Relaxed structures from a DFT study of Sn on S's site in free-standing monolayer 1T-HfS2

They can include metastable forms and reference structures, such as a clean host or a free molecule. Learned potentials proposed many of the starting structures, and made any amorphous part.

A slab (Hf36S71Sn, charge -2), relaxed in HSE06:
108
Lattice="21.8967 0 0 -10.9484 18.9631 0 0 0 19" pbc="T T F"
S 5.449 1.038 7.746
S 9.114 1.04 7.692
S 12.781 1.04 7.691
S 16.447 1.037 7.745
S 7.283 4.2 7.689
S 10.948 4.203 7.668
S 14.614 4.199 7.689
S -1.798 7.363 7.749
S 1.798 7.363 7.749
S 5.452 7.37 7.691
S 9.116 7.372 7.653
S 12.78 7.372 7.653
S 16.444 7.37 7.69
S -3.633 10.535 7.695
S 0 10.529 7.715
S 3.633 10.535 7.695
S 7.288 10.542 7.671
S 10.948 10.545 7.654
S 14.608 10.542 7.671
S -5.467 13.71 7.695
S -1.823 13.697 7.696
S 1.822 13.697 7.696
S 5.466 13.71 7.694
S 9.118 13.717 7.691
S 12.778 13.718 7.692
S -7.298 16.886 7.748
S -3.656 16.86 7.713
S -0.001 16.854 7.694
S 3.655 16.859 7.712
S 7.298 16.885 7.746
S 3.593 4.184 7.783
S 18.303 4.184 7.782
S 10.948 16.921 7.784
S 1.822 1.056 7.872
S 20.074 1.056 7.872
S 0 4.213 7.873
Hf 10.948 0.007 9.127
Hf 9.103 3.16 9.108
Hf 12.792 3.159 9.108
Hf 7.282 6.312 9.094
Hf 10.948 6.316 9.078
Hf 14.614 6.312 9.093
Hf -5.464 9.467 9.111
Hf 5.463 9.467 9.111
Hf 9.118 9.486 9.08
Hf 12.778 9.486 9.08
Hf -3.656 12.64 9.131
Hf 0 12.637 9.133
Hf 3.655 12.64 9.131
Hf -7.308 12.661 9.111
Hf 7.307 12.661 9.111
Hf 10.948 12.663 9.095
Hf -1.831 15.806 9.131
Hf 1.83 15.807 9.131
Hf 7.282 0.01 9.157
Hf 14.614 0.01 9.156
Hf 5.414 3.155 9.156
Hf 16.48 3.156 9.154
Hf -3.616 6.274 9.157
Hf 3.616 6.274 9.158
Hf -1.826 9.464 9.16
Hf 1.825 9.464 9.16
Hf -5.492 15.812 9.158
Hf 5.491 15.813 9.157
Hf -9.149 15.857 9.158
Hf 9.148 15.857 9.157
Hf 3.62 0.018 9.252
Hf 18.277 0.018 9.251
Hf 0 6.289 9.254
Hf 0 0.079 9.386
Hf -1.76 3.124 9.385
Hf 1.758 3.124 9.384
S 10.948 2.115 10.542
S 9.13 5.278 10.527
S 12.766 5.278 10.527
S 7.311 8.429 10.529
S 10.948 8.428 10.51
S 14.585 8.429 10.529
S -5.481 11.585 10.545
S 5.481 11.586 10.545
S 9.129 11.578 10.53
S 12.767 11.578 10.53
S 7.329 2.114 10.571
S 14.568 2.114 10.57
S 5.499 5.282 10.575
S 16.397 5.282 10.574
S -3.67 8.452 10.574
S 0 8.482 10.62
S 3.67 8.452 10.574
S -1.828 11.604 10.57
S 1.828 11.604 10.57
S -7.289 14.721 10.574
S -3.639 14.741 10.569
S 3.638 14.741 10.569
S 7.288 14.721 10.573
S 10.948 14.721 10.576
S 0 14.751 10.562
S -5.429 17.884 10.618
S -1.811 17.907 10.568
S 1.811 17.906 10.567
S 5.428 17.884 10.616
S 3.754 2.088 10.696
S 18.143 2.088 10.694
S -1.86 5.368 10.696
S 1.86 5.368 10.696
S -9.055 17.831 10.696
S 9.054 17.831 10.696
Sn 0 2.109 11.347

A slab (Hf36S71Sn, charge +2), relaxed in HSE06:
108
Lattice="21.8967 0 0 -10.9484 18.9631 0 0 0 19" pbc="T T F"
S 20.008 1.017 7.48
S 1.853 1.103 7.635
S 0.057 4.214 7.635
S 18.098 4.281 7.649
S 10.932 16.693 7.649
S 16.345 1.091 7.739
S 3.791 4.296 7.742
S 7.292 16.771 7.739
S 5.511 1.091 7.837
S -1.85 7.383 7.807
S 1.875 7.389 7.835
S -7.304 16.83 7.808
S 3.627 16.843 7.838
S 9.127 1.084 7.916
S 12.74 1.084 7.894
S 7.328 4.245 7.948
S 14.536 4.252 7.894
S 5.516 7.385 7.947
S 16.378 7.383 7.907
S -3.677 10.529 7.899
S 0 10.535 7.87
S 3.677 10.523 7.915
S 9.125 13.624 7.894
S -5.494 13.675 7.9
S -1.837 13.689 7.893
S 1.823 13.682 7.887
S 5.484 13.653 7.894
S 12.759 13.654 7.908
S -3.65 16.857 7.871
S -0.013 16.862 7.887
S 10.942 4.242 7.976
S 9.134 7.381 8.016
S 12.752 7.38 7.997
S 7.32 10.516 7.976
S 10.942 10.515 7.997
S 14.57 10.52 7.958
Hf 19.98 3.206 8.744
Hf 10.942 18.861 8.744
Hf 2.006 3.265 8.941
Hf 7.249 18.935 8.974
Hf 3.657 -0.001 9.166
Hf 16.356 3.186 9.198
Hf 0.003 6.329 9.164
Hf 9.112 15.733 9.199
Hf 5.54 3.155 9.335
Hf -3.663 6.343 9.26
Hf 3.678 6.381 9.333
Hf -1.825 9.483 9.283
Hf 1.816 9.49 9.297
Hf -3.652 12.641 9.332
Hf -0.009 12.642 9.32
Hf 3.637 12.639 9.33
Hf -9.112 15.78 9.261
Hf -5.473 15.802 9.284
Hf -1.83 15.796 9.32
Hf 1.81 15.795 9.3
Hf 5.448 15.787 9.257
Hf 3.622 18.949 9.257
Hf -3.646 18.951 9.297
Hf -0.01 18.954 9.33
Hf 9.14 3.162 9.391
Hf 12.754 3.155 9.384
Hf 7.312 6.329 9.434
Hf 14.584 6.337 9.399
Hf -5.479 9.487 9.36
Hf 5.483 9.496 9.39
Hf 12.769 9.48 9.437
Hf -7.297 12.635 9.361
Hf 7.284 12.629 9.384
Hf 10.954 12.623 9.399
Hf 10.947 6.324 9.457
Hf 9.125 9.479 9.456
S 18.417 2.085 10.473
S -1.78 5.054 10.487
S -9.288 18.056 10.488
S 9.189 18.066 10.473
S 3.513 2.129 10.578
S 1.775 5.139 10.577
S 5.563 17.961 10.592
S 14.668 2.089 10.709
S 16.485 5.203 10.709
S -0.01 8.344 10.68
S -3.616 8.371 10.734
S -1.825 11.56 10.744
S -0.001 14.748 10.748
S -7.332 14.807 10.735
S -3.674 14.764 10.745
S 3.663 14.773 10.731
S 7.318 14.819 10.709
S 10.923 14.836 10.71
S -5.551 17.943 10.681
S 1.852 17.91 10.731
S 7.265 2.081 10.781
S 10.953 2.08 10.806
S 5.428 5.241 10.781
S 12.801 5.243 10.841
S 3.61 8.412 10.78
S 14.629 8.42 10.833
S -5.467 11.593 10.787
S 1.811 11.571 10.751
S 5.453 11.606 10.806
S 9.116 11.626 10.841
S 12.781 11.62 10.834
S -1.846 17.907 10.752
S 9.114 5.244 10.861
S 7.274 8.432 10.861
S 10.955 8.432 10.885
Sn 20.828 1.489 11.52

A slab (Hf36S71Sn, charge +1, net moment 1 μB), relaxed in HSE06:
108
Lattice="21.8967 0 0 -10.9484 18.9631 0 0 0 19" pbc="T T F"
S 1.871 1.027 7.498
S 20.039 1.109 7.641
S -0.065 4.215 7.641
S 5.532 1.094 7.729
S 3.778 4.285 7.658
S 18.1 4.299 7.736
S 10.951 16.709 7.659
S -7.305 16.786 7.729
S 16.375 1.096 7.827
S -1.885 7.395 7.828
S 1.838 7.388 7.798
S 7.294 16.837 7.798
S -3.642 16.852 7.83
S 9.139 1.089 7.877
S 12.758 1.087 7.892
S 10.94 4.246 7.948
S 14.56 4.247 7.92
S 7.338 4.253 7.873
S 5.495 7.39 7.894
S 16.375 7.391 7.92
S -3.686 10.532 7.892
S -0.011 10.541 7.859
S 3.661 10.536 7.884
S 7.31 10.529 7.938
S 14.566 10.526 7.948
S 12.759 13.642 7.874
S -5.497 13.665 7.877
S -1.835 13.69 7.868
S 1.823 13.697 7.879
S 5.479 13.685 7.884
S 9.121 13.67 7.894
S 0 16.868 7.868
S 3.639 16.863 7.859
S 9.125 7.387 7.964
S 12.749 7.388 7.98
S 10.939 10.528 7.964
Hf 1.905 3.207 8.769
Hf 10.948 18.87 8.769
Hf 19.877 3.273 8.95
Hf -7.259 18.94 8.995
Hf 18.228 0.002 9.164
Hf 5.522 3.186 9.199
Hf -0.012 6.336 9.164
Hf 12.775 15.749 9.2
Hf -5.465 15.797 9.25
Hf -3.64 18.958 9.249
Hf 16.34 3.162 9.321
Hf 3.651 6.345 9.263
Hf 18.204 6.392 9.321
Hf -1.83 9.499 9.283
Hf 1.811 9.488 9.276
Hf 5.466 9.493 9.344
Hf -3.651 12.65 9.314
Hf 3.637 12.649 9.319
Hf 7.285 12.644 9.344
Hf -0.008 12.651 9.308
Hf -1.827 15.804 9.29
Hf 1.813 15.805 9.307
Hf 5.462 15.811 9.276
Hf 9.104 15.79 9.263
Hf -0.008 18.961 9.314
Hf 3.632 18.959 9.283
Hf 9.124 3.16 9.36
Hf 12.738 3.167 9.365
Hf 7.298 6.339 9.375
Hf 10.936 6.33 9.419
Hf 14.571 6.336 9.401
Hf 9.115 9.486 9.408
Hf 12.759 9.488 9.419
Hf 16.399 9.509 9.365
Hf -7.299 12.642 9.36
Hf 10.932 12.634 9.375
S 3.481 2.089 10.498
S 1.767 5.072 10.496
S -9.193 18.066 10.498
S 9.265 18.057 10.497
S 18.364 2.135 10.58
S -1.791 5.152 10.58
S -5.561 17.96 10.597
S 7.229 2.096 10.701
S 5.408 5.213 10.71
S -0.004 8.357 10.678
S 3.612 8.383 10.728
S -1.824 11.579 10.737
S 1.813 11.569 10.736
S -7.324 14.815 10.702
S -3.673 14.777 10.726
S -0.009 14.754 10.735
S 3.66 14.77 10.736
S 7.319 14.804 10.728
S 10.963 14.834 10.711
S -1.861 17.917 10.726
S 1.833 17.914 10.737
S 5.533 17.948 10.678
S 10.933 2.09 10.79
S 14.614 2.089 10.764
S 9.088 5.253 10.814
S 12.768 5.255 10.833
S 16.448 5.252 10.763
S -3.626 8.423 10.764
S 7.262 8.426 10.814
S 14.606 8.439 10.833
S -5.467 11.611 10.79
S 5.456 11.599 10.771
S 9.107 11.622 10.814
S 12.768 11.626 10.814
S 10.932 8.437 10.85
Sn 1.049 1.503 11.502

A slab (Hf36S71Sn, net moment 2 μB), relaxed in HSE06:
108
Lattice="21.8967 0 0 -10.9484 18.9631 0 0 0 19" pbc="T T F"
S 1.845 1.038 7.66
S 20.052 1.037 7.66
S 5.488 1.057 7.73
S 16.408 1.057 7.729
S 0 4.24 7.651
S 3.685 4.234 7.698
S 18.211 4.234 7.697
S -1.837 7.386 7.729
S 1.837 7.386 7.73
S -7.297 16.84 7.735
S 7.297 16.84 7.735
S 10.948 16.821 7.716
S 9.128 1.059 7.758
S 12.768 1.059 7.757
S 7.306 4.219 7.759
S 10.948 4.22 7.77
S 14.59 4.219 7.758
S 5.479 7.38 7.761
S 9.125 7.379 7.775
S 12.771 7.379 7.775
S 16.417 7.381 7.76
S -3.657 10.538 7.763
S 0 10.541 7.754
S 3.657 10.538 7.764
S 7.302 10.534 7.777
S 10.948 10.536 7.78
S 14.594 10.534 7.777
S -5.477 13.688 7.765
S -1.827 13.694 7.765
S 1.827 13.694 7.765
S 5.477 13.688 7.765
S 9.122 13.69 7.769
S 12.774 13.69 7.769
S -3.646 16.852 7.754
S 0 16.856 7.762
S 3.646 16.852 7.753
Hf 0 0.005 9.044
Hf 1.833 3.167 9.019
Hf 20.063 3.167 9.017
Hf 0 6.327 9.139
Hf -7.294 18.96 9.148
Hf 7.294 18.961 9.147
Hf 7.299 0.001 9.178
Hf 10.948 0.002 9.195
Hf 14.597 0.001 9.178
Hf 5.465 3.156 9.174
Hf 9.12 3.162 9.197
Hf 12.776 3.162 9.197
Hf 16.43 3.156 9.173
Hf -3.645 6.321 9.176
Hf 3.645 6.321 9.177
Hf 7.297 6.32 9.198
Hf 10.948 6.321 9.208
Hf 14.599 6.32 9.197
Hf -5.476 9.482 9.203
Hf -1.825 9.482 9.18
Hf 1.825 9.482 9.18
Hf 5.476 9.482 9.204
Hf 9.123 9.483 9.214
Hf 12.773 9.483 9.213
Hf -7.304 12.649 9.208
Hf -3.651 12.642 9.202
Hf 0 12.644 9.196
Hf 3.651 12.642 9.202
Hf 7.304 12.649 9.208
Hf 10.948 12.647 9.206
Hf -9.128 15.818 9.186
Hf -5.477 15.802 9.184
Hf -1.826 15.803 9.194
Hf 1.825 15.803 9.194
Hf 5.477 15.802 9.184
Hf 9.127 15.818 9.186
S 3.598 2.11 10.558
S 7.285 2.105 10.616
S 10.948 2.107 10.628
S 14.612 2.105 10.616
S 18.299 2.11 10.557
S -1.796 5.218 10.554
S 1.795 5.218 10.555
S 5.457 5.258 10.614
S 9.118 5.265 10.635
S 12.779 5.265 10.635
S 16.44 5.257 10.613
S -3.639 8.414 10.619
S 0 8.409 10.6
S 3.638 8.414 10.62
S 7.294 8.423 10.639
S 10.948 8.427 10.644
S 14.603 8.423 10.638
S -5.472 11.587 10.636
S -1.823 11.581 10.626
S 1.823 11.581 10.626
S 5.472 11.588 10.637
S 9.124 11.594 10.643
S 12.772 11.594 10.643
S 0 14.75 10.628
S -7.301 14.763 10.626
S -3.653 14.754 10.626
S 3.653 14.754 10.626
S 7.301 14.764 10.626
S 10.948 14.769 10.626
S -5.487 17.92 10.603
S -1.83 17.913 10.622
S 1.83 17.913 10.622
S 5.487 17.92 10.602
S -9.141 17.956 10.568
S 9.141 17.956 10.568
Sn 0 2.094 11.349

A slab (Hf36S71Sn, net moment 2 μB), relaxed in HSE06:
108
Lattice="21.8967 0 0 -10.9484 18.9631 0 0 0 19" pbc="T T F"
S 20.009 1.018 7.511
S 1.845 1.101 7.646
S 0.051 4.208 7.648
S 10.93 16.708 7.65
S 16.356 1.08 7.731
S 3.779 4.289 7.722
S 18.109 4.271 7.65
S 7.289 16.786 7.731
S 5.508 1.083 7.824
S -1.848 7.38 7.795
S 1.867 7.39 7.825
S -7.305 16.833 7.795
S 3.63 16.845 7.825
S 9.127 1.075 7.884
S 12.747 1.077 7.873
S 7.323 4.237 7.904
S 10.944 4.235 7.924
S 14.548 4.242 7.861
S 5.507 7.384 7.903
S 12.76 7.376 7.941
S 16.393 7.382 7.882
S -3.67 10.53 7.877
S -0.002 10.533 7.853
S 3.67 10.526 7.884
S 7.315 10.521 7.924
S 10.944 10.523 7.941
S 14.576 10.522 7.914
S 9.123 13.639 7.86
S -5.489 13.68 7.877
S -1.834 13.69 7.878
S 1.822 13.684 7.865
S 5.481 13.661 7.872
S 12.765 13.666 7.881
S -3.652 16.855 7.852
S -0.012 16.86 7.865
S 9.134 7.38 7.96
Hf 19.976 3.201 8.784
Hf 10.936 18.859 8.782
Hf 2.009 3.267 8.956
Hf 7.251 18.935 9.017
Hf 16.362 3.177 9.197
Hf -0.001 6.328 9.169
Hf 9.109 15.742 9.197
Hf -7.293 18.958 9.168
Hf 5.546 3.156 9.309
Hf 12.762 3.156 9.347
Hf 18.232 6.337 9.257
Hf 3.683 6.386 9.308
Hf -1.825 9.479 9.275
Hf 1.821 9.491 9.282
Hf 16.415 9.484 9.332
Hf -3.651 12.641 9.313
Hf -0.003 12.643 9.306
Hf 3.643 12.644 9.31
Hf 7.29 12.635 9.347
Hf 14.596 12.634 9.332
Hf -5.477 15.803 9.275
Hf -1.826 15.799 9.305
Hf 1.819 15.799 9.289
Hf 5.46 15.792 9.251
Hf 12.779 15.781 9.258
Hf -3.643 18.954 9.281
Hf -0.002 18.957 9.31
Hf 3.633 18.955 9.251
Hf 9.149 3.163 9.352
Hf 7.316 6.33 9.382
Hf 10.95 6.325 9.397
Hf 14.587 6.331 9.358
Hf 5.489 9.503 9.352
Hf 9.128 9.481 9.397
Hf 12.767 9.478 9.386
Hf 10.952 12.628 9.357
S 18.403 2.087 10.515
S -1.78 5.07 10.502
S -9.273 18.047 10.501
S 9.185 18.054 10.513
S 3.528 2.131 10.583
S 1.786 5.15 10.583
S 5.547 17.951 10.607
S 14.655 2.092 10.707
S 5.443 5.249 10.748
S 16.473 5.212 10.705
S -3.625 8.377 10.729
S -0.006 8.352 10.68
S -1.824 11.563 10.735
S 1.816 11.574 10.734
S -0.002 14.748 10.739
S -7.331 14.795 10.729
S -3.671 14.762 10.734
S 3.663 14.769 10.726
S 7.315 14.806 10.706
S 10.926 14.82 10.705
S -5.543 17.942 10.679
S -1.842 17.909 10.734
S 1.848 17.911 10.726
S 7.271 2.087 10.763
S 10.954 2.086 10.783
S 12.796 5.25 10.798
S 9.119 5.252 10.818
S 3.619 8.414 10.763
S 7.284 8.432 10.817
S 10.954 8.431 10.839
S 14.622 8.42 10.799
S -5.468 11.592 10.76
S 5.459 11.604 10.782
S 9.12 11.618 10.797
S 12.778 11.614 10.798
Sn 20.845 1.498 11.489

A slab (Hf36S71Sn, charge -1, net moment 1 μB), relaxed in HSE06:
108
Lattice="21.8967 0 0 -10.9484 18.9631 0 0 0 19" pbc="T T F"
S 5.473 1.033 7.706
S 9.125 1.042 7.692
S 12.772 1.042 7.692
S 16.423 1.033 7.706
S 0 4.21 7.729
S 3.658 4.21 7.699
S 7.309 4.215 7.686
S 10.948 4.218 7.685
S 14.588 4.215 7.686
S 18.239 4.21 7.699
S -1.823 7.368 7.718
S 1.823 7.368 7.717
S 5.465 7.378 7.706
S 9.123 7.386 7.692
S 12.774 7.386 7.692
S 16.431 7.378 7.706
S -3.645 10.532 7.721
S 0 10.527 7.724
S 3.645 10.532 7.721
S 7.296 10.545 7.719
S 14.601 10.545 7.719
S 10.948 10.553 7.714
S -5.473 13.695 7.729
S -1.825 13.684 7.722
S 1.825 13.684 7.722
S 5.473 13.696 7.729
S 9.123 13.718 7.74
S 12.774 13.718 7.74
S -3.651 16.843 7.719
S 0 16.843 7.71
S 3.651 16.843 7.718
S -7.296 16.859 7.745
S 7.296 16.859 7.744
S 1.834 1.023 7.754
S 20.063 1.022 7.753
S 10.948 16.92 7.792
Hf 7.298 0.002 9.14
Hf 10.948 0 9.133
Hf 14.599 0.002 9.139
Hf 1.825 3.124 9.138
Hf 5.451 3.149 9.118
Hf 16.444 3.149 9.118
Hf 20.071 3.124 9.138
Hf 9.115 3.158 9.116
Hf 12.781 3.158 9.116
Hf 3.644 6.293 9.146
Hf 7.297 6.314 9.117
Hf 10.948 6.319 9.115
Hf 14.6 6.314 9.117
Hf 18.253 6.293 9.146
Hf 5.474 9.475 9.147
Hf 9.123 9.488 9.137
Hf 12.774 9.488 9.137
Hf 16.423 9.475 9.147
Hf -1.827 15.799 9.149
Hf 1.827 15.799 9.149
Hf 3.652 0.008 9.197
Hf 18.245 0.008 9.197
Hf 0.001 6.292 9.152
Hf -1.825 9.463 9.157
Hf 1.825 9.464 9.157
Hf -3.653 12.636 9.162
Hf 0 12.632 9.158
Hf 3.653 12.636 9.161
Hf -7.308 12.661 9.162
Hf 7.308 12.661 9.162
Hf 10.948 12.665 9.157
Hf -5.482 15.804 9.169
Hf 5.483 15.805 9.169
Hf -9.144 15.857 9.182
Hf 9.144 15.857 9.181
Hf 0 0.114 9.295
S 3.712 2.106 10.597
S 7.317 2.11 10.558
S 10.948 2.11 10.551
S 14.58 2.11 10.558
S 18.186 2.106 10.597
S -1.822 5.257 10.589
S 1.822 5.257 10.589
S 5.487 5.262 10.563
S 9.127 5.268 10.552
S 12.77 5.268 10.552
S 16.41 5.262 10.563
S -3.654 8.417 10.582
S 0 8.419 10.588
S 3.654 8.417 10.582
S 7.305 8.419 10.567
S 10.948 8.422 10.562
S 14.592 8.419 10.568
S -5.475 11.58 10.587
S -1.824 11.579 10.59
S 1.824 11.579 10.59
S 5.475 11.58 10.587
S 9.127 11.584 10.586
S 12.77 11.584 10.586
S -7.291 14.745 10.603
S -3.64 14.742 10.592
S 0 14.744 10.584
S 3.64 14.742 10.591
S 7.291 14.745 10.603
S 10.948 14.753 10.612
S -5.441 17.905 10.6
S -1.817 17.909 10.572
S 1.817 17.909 10.572
S 5.441 17.905 10.6
S -9.08 17.911 10.65
S 9.08 17.911 10.65
Sn 0.002 2.172 11.315

A slab (Hf36S71Sn, charge -1, net moment 3 μB), relaxed in HSE06:
108
Lattice="21.8967 0 0 -10.9484 18.9631 0 0 0 19" pbc="T T F"
S 0.001 4.241 7.65
S 1.847 1.04 7.652
S 20.05 1.04 7.652
S 5.487 1.058 7.711
S 9.128 1.059 7.739
S 12.769 1.059 7.739
S 16.41 1.058 7.711
S 3.678 4.23 7.672
S 7.305 4.218 7.742
S 10.948 4.219 7.747
S 14.592 4.218 7.742
S 18.218 4.231 7.67
S -1.835 7.384 7.71
S 1.836 7.384 7.71
S 5.481 7.378 7.741
S 16.416 7.377 7.741
S -3.656 10.536 7.739
S 0 10.538 7.725
S 3.657 10.536 7.739
S 7.303 10.533 7.747
S 14.594 10.533 7.747
S -5.477 13.689 7.739
S -1.827 13.694 7.739
S 1.827 13.694 7.739
S 5.477 13.689 7.739
S 9.124 13.689 7.742
S 12.772 13.689 7.742
S -7.297 16.843 7.711
S 7.297 16.843 7.711
S 10.948 16.826 7.674
S -3.647 16.855 7.726
S 0 16.859 7.739
S 3.648 16.855 7.725
S 9.126 7.376 7.755
S 12.771 7.375 7.755
S 10.948 10.533 7.756
Hf 1.829 3.164 9.026
Hf 20.065 3.164 9.023
Hf -10.948 18.961 9.032
Hf 3.65 0 9.132
Hf 18.247 0 9.131
Hf 0.001 6.322 9.129
Hf 7.294 0.005 9.161
Hf 10.949 0.004 9.177
Hf 14.603 0.005 9.161
Hf 5.456 3.156 9.16
Hf 9.116 3.162 9.181
Hf 12.78 3.162 9.181
Hf 16.438 3.157 9.159
Hf -3.638 6.308 9.159
Hf 3.639 6.309 9.159
Hf 7.293 6.317 9.178
Hf 10.949 6.32 9.19
Hf 14.604 6.318 9.179
Hf -5.472 9.475 9.18
Hf -1.827 9.475 9.16
Hf 1.827 9.475 9.16
Hf 5.473 9.475 9.181
Hf 9.123 9.482 9.191
Hf 12.774 9.482 9.19
Hf -7.304 12.648 9.181
Hf -3.653 12.64 9.177
Hf 0 12.639 9.17
Hf 3.653 12.64 9.177
Hf 7.305 12.648 9.181
Hf 10.948 12.65 9.178
Hf -9.13 15.82 9.16
Hf -5.481 15.804 9.161
Hf -1.828 15.804 9.17
Hf 1.828 15.804 9.17
Hf 5.481 15.804 9.161
Hf 9.13 15.821 9.16
S -1.798 5.228 10.55
S 3.604 2.104 10.552
S 7.284 2.104 10.608
S 10.948 2.105 10.611
S 14.613 2.105 10.608
S 18.294 2.105 10.55
S 1.798 5.229 10.551
S 5.458 5.259 10.601
S 9.117 5.265 10.619
S 12.779 5.265 10.619
S 16.439 5.258 10.6
S -3.64 8.416 10.608
S 0 8.413 10.584
S 3.64 8.416 10.608
S 7.294 8.424 10.619
S 10.948 8.428 10.632
S 14.604 8.424 10.619
S -5.472 11.589 10.611
S -1.823 11.583 10.602
S 1.823 11.583 10.602
S 5.472 11.59 10.611
S 9.124 11.595 10.619
S 12.773 11.595 10.619
S 0 14.749 10.607
S -7.304 14.763 10.608
S -3.653 14.753 10.602
S 3.653 14.753 10.602
S 7.304 14.763 10.608
S 10.948 14.767 10.601
S -5.487 17.917 10.585
S -1.83 17.911 10.602
S 1.83 17.911 10.602
S 5.487 17.917 10.585
S -9.142 17.95 10.553
S 9.142 17.95 10.553
Sn -0.001 2.104 11.35

A slab (Hf36S71Sn, charge -2), relaxed in HSE06:
108
Lattice="21.8967 0 0 -10.9484 18.9631 0 0 0 19" pbc="T T F"
S 9.114 1.04 7.698
S 12.782 1.04 7.697
S 7.282 4.198 7.695
S 10.948 4.202 7.673
S 14.614 4.198 7.695
S 5.452 7.368 7.693
S 9.116 7.37 7.655
S 12.781 7.37 7.655
S 16.445 7.368 7.693
S -3.632 10.535 7.695
S 0 10.529 7.716
S 3.632 10.535 7.695
S 7.288 10.542 7.669
S 10.948 10.544 7.652
S 14.609 10.542 7.669
S -5.466 13.712 7.694
S -1.823 13.697 7.697
S 1.822 13.697 7.697
S 5.466 13.712 7.694
S 9.118 13.718 7.689
S 12.779 13.718 7.689
S -7.296 16.888 7.75
S -3.655 16.861 7.717
S 0 16.854 7.698
S 3.655 16.861 7.716
S 7.296 16.888 7.749
S 5.449 1.038 7.754
S 16.448 1.038 7.753
S 3.594 4.182 7.789
S 18.303 4.182 7.789
S -1.798 7.361 7.751
S 1.798 7.361 7.751
S 10.948 16.921 7.782
S 1.824 1.056 7.875
S 20.073 1.056 7.875
S 0 4.209 7.88
Hf 10.948 0.007 9.133
Hf 9.104 3.159 9.115
Hf 12.792 3.159 9.115
Hf 7.281 6.312 9.097
Hf 10.948 6.315 9.081
Hf 14.615 6.312 9.097
Hf -5.464 9.468 9.111
Hf 5.464 9.468 9.111
Hf 9.118 9.485 9.079
Hf 12.778 9.485 9.079
Hf -3.656 12.64 9.131
Hf 0 12.637 9.134
Hf 3.655 12.64 9.131
Hf -7.308 12.662 9.11
Hf 7.308 12.662 9.109
Hf 10.948 12.663 9.093
Hf -1.831 15.807 9.135
Hf 1.83 15.807 9.134
Hf 7.282 0.011 9.163
Hf 14.614 0.011 9.163
Hf 5.414 3.155 9.163
Hf 16.482 3.155 9.162
Hf -3.616 6.274 9.163
Hf 3.615 6.274 9.163
Hf -1.826 9.463 9.161
Hf 1.825 9.464 9.161
Hf -5.492 15.813 9.161
Hf 5.491 15.813 9.161
Hf -9.149 15.859 9.156
Hf 9.149 15.859 9.156
Hf 3.618 0.017 9.26
Hf 18.279 0.017 9.259
Hf 0 6.29 9.258
Hf 0 0.078 9.386
Hf -1.76 3.123 9.391
Hf 1.759 3.123 9.391
S 10.948 2.114 10.549
S 9.131 5.28 10.532
S 12.766 5.28 10.532
S 7.312 8.431 10.53
S 10.948 8.43 10.511
S 14.585 8.431 10.53
S -5.482 11.586 10.545
S 5.481 11.586 10.545
S 9.13 11.579 10.528
S 12.767 11.579 10.528
S 7.33 2.113 10.579
S 14.567 2.113 10.578
S 5.5 5.284 10.58
S 16.396 5.284 10.58
S -3.671 8.453 10.576
S 0 8.481 10.623
S 3.67 8.453 10.576
S -1.828 11.604 10.572
S 1.828 11.604 10.572
S -7.29 14.719 10.574
S -3.639 14.739 10.572
S 0 14.749 10.566
S 3.639 14.739 10.572
S 7.289 14.719 10.574
S 10.948 14.72 10.575
S -5.429 17.883 10.623
S -1.811 17.905 10.573
S 1.81 17.905 10.573
S 5.429 17.883 10.623
S 3.753 2.088 10.704
S 18.144 2.088 10.703
S -1.86 5.367 10.701
S 1.86 5.367 10.701
S -9.056 17.826 10.7
S 9.055 17.827 10.7
Sn 0.001 2.099 11.348
